Relaxed structures from a DFT study of gaseous IrF(CO)3; name: tricarbonylfluoroiridium

They can include metastable forms and fragments. An ion may have rearranged or come apart. Learned potentials proposed many of the starting structures.

The neutral form of IrF(CO)3 (3 C, 1 F, 1 Ir and 3 O atoms, singlet), relaxed in ωB97X-D3(BJ):
8
pbc="F F F"
Ir -0.199 -0.068 -0.276
F -1.328 -0.458 -1.832
C 0.866 0.301 1.193
O 1.522 0.53 2.099
C 1.314 -0.882 -1.203
O 2.194 -1.35 -1.728
C -1.743 0.731 0.612
O -2.626 1.196 1.135

The cation of IrF(CO)3 (3 C, 1 F, 1 Ir and 3 O atoms, charge +1, doublet), relaxed in ωB97X-D3(BJ):
8
pbc="F F F"
Ir -0.172 -0.124 -0.235
F -1.244 -1.324 -1.275
C 0.911 0.88 1.022
O 1.535 1.429 1.776
C 1.427 -0.968 -1.105
O 2.294 -1.458 -1.606
C -1.89 0.593 0.513
O -2.861 0.971 0.91

The anion of IrF(CO)3 (3 C, 1 F, 1 Ir and 3 O atoms, charge -1, doublet), relaxed in ωB97X-D3(BJ):
8
pbc="F F F"
Ir -0.168 -0.05 -0.249
F -1.281 -0.375 -1.903
C 0.841 0.257 1.239
O 1.481 0.453 2.184
C 1.304 -0.892 -1.152
O 2.188 -1.399 -1.705
C -1.715 0.758 0.555
O -2.651 1.249 1.03
